Relaxed structures from a DFT study of the reaction O-AlEt2* + H2O + H2O → O-AlEt(OH)* + C2H6 + H2O (co-reactant's ligand exchange; following O-H* + AlEt3 → O-AlEt2* + C2H6; the grafted Al is bonded to one O and one OH of the surface) on α-cristobalite SiO2(101) with 4.9 single silanols per nm²

They can include metastable forms and reference structures, such as a clean host or a free molecule. Learned potentials proposed many of the starting structures, and made any amorphous part.

A slab (AlC2H21O65Si32), relaxed in r2SCAN+rVV10 with the first 40 atoms held:
121
Lattice="12.8567 0 0 -2.0524 12.6918 0 0 0 25" pbc="T T F"
H 7.08 2.814 6
H 3.353 5.987 6
H -0.375 9.16 6
H 8.755 12.333 6
H 1.73 0.184 6.474
H 10.859 3.357 6.474
H 7.132 6.53 6.474
H 3.405 9.703 6.474
O 5.86 1.102 7.332
O 2.133 4.275 7.332
O 11.262 7.448 7.332
O 7.535 10.621 7.332
Si 6.589 2.542 7.355
Si 2.862 5.715 7.355
Si -0.866 8.888 7.355
Si 8.264 12.061 7.355
Si 2.254 0.294 7.843
O 9.266 0.518 7.774
Si 11.383 3.467 7.843
O 5.539 3.691 7.774
Si 7.656 6.64 7.843
O 1.812 6.864 7.774
Si 3.929 9.813 7.843
O 10.942 10.037 7.774
O 0 2.816 7.898
O 9.129 5.989 7.898
O 5.402 9.162 7.898
O 1.675 12.335 7.898
Si 5.232 0.017 8.345
O 2.383 1.84 8.29
Si 1.505 3.19 8.345
O 11.512 5.013 8.29
Si 10.634 6.363 8.345
O 7.785 8.186 8.29
Si 6.907 9.536 8.345
O 4.058 11.358 8.29
O 7.806 2.577 8.414
O 4.078 5.75 8.414
O 0.351 8.923 8.414
O 9.48 12.096 8.414
Si 9.106 1.719 8.855
O 10.406 2.675 8.865
Si 5.378 4.894 8.856
O 6.68 5.849 8.862
Si 1.65 8.063 8.85
O 2.952 9.021 8.863
Si 10.782 11.237 8.855
O -0.777 12.197 8.862
O 5.217 0.675 9.818
O 1.515 3.836 9.82
O 10.645 7.006 9.824
O 6.936 10.19 9.818
O 1.462 7.459 10.335
O 8.928 1.145 10.362
O 5.197 4.344 10.364
O 10.606 10.651 10.351
O 5.445 8.541 11.213
Si 6.251 9.942 11.247
Si 4.515 0.473 11.257
O 0.031 2.215 11.258
Si 0.832 3.625 11.262
O 9.173 5.371 11.257
Si 9.966 6.784 11.264
O 1.672 11.758 11.258
O 3.553 1.712 11.611
O -0.179 4.849 11.569
O 8.954 8.003 11.585
O 5.226 11.155 11.571
Si 9.392 1.375 11.9
Si 5.644 4.573 11.906
Si 1.918 7.726 11.866
Si 11.072 10.886 11.889
O 10.856 0.781 12.198
O 7.112 3.962 12.181
O 3.389 7.12 12.15
O 2.046 9.299 12.162
O -0.326 10.278 12.184
O -1.683 12.461 12.218
O 5.725 0.483 12.35
O 9.472 2.94 12.268
O 5.773 6.145 12.275
Si 12.417 1.151 12.396
O 1.98 3.663 12.395
Si 8.662 4.331 12.398
O 11.119 6.812 12.399
Si 4.931 7.515 12.368
O 7.391 9.974 12.392
Si 1.23 10.679 12.407
Si -0.403 5.957 12.732
Si 8.727 9.121 12.739
Si 4.983 12.316 12.655
O 8.323 0.568 12.837
Si 3.305 2.814 12.789
O 0.86 6.962 12.825
O 9.988 10.124 12.828
O 4.58 3.817 12.851
O 5.167 8.258 13.809
O 1.599 11.272 13.832
O -0.163 1.797 13.862
O 8.919 5 13.861
O -0.748 5.225 14.146
O 4.563 11.518 14.083
H 0.757 1.77 14.168
O 2.95 2.135 14.201
H 9.833 4.967 14.176
H 6.061 8.173 14.169
O 8.369 8.399 14.154
H 4.949 10.632 14.195
H 8.781 7.549 14.343
H -0.293 4.401 14.351
H 3.623 1.567 14.671
Al 2.813 11.606 15.014
O 4.735 0.613 15.373
H 3.292 9.309 15.94
H 5.201 1.023 16.1
C 3.147 10.29 16.411
H 5.275 10.687 16.783
H 2.237 10.175 17.012
C 4.335 10.597 17.335
H 4.197 11.541 17.87
H 4.487 9.823 18.092
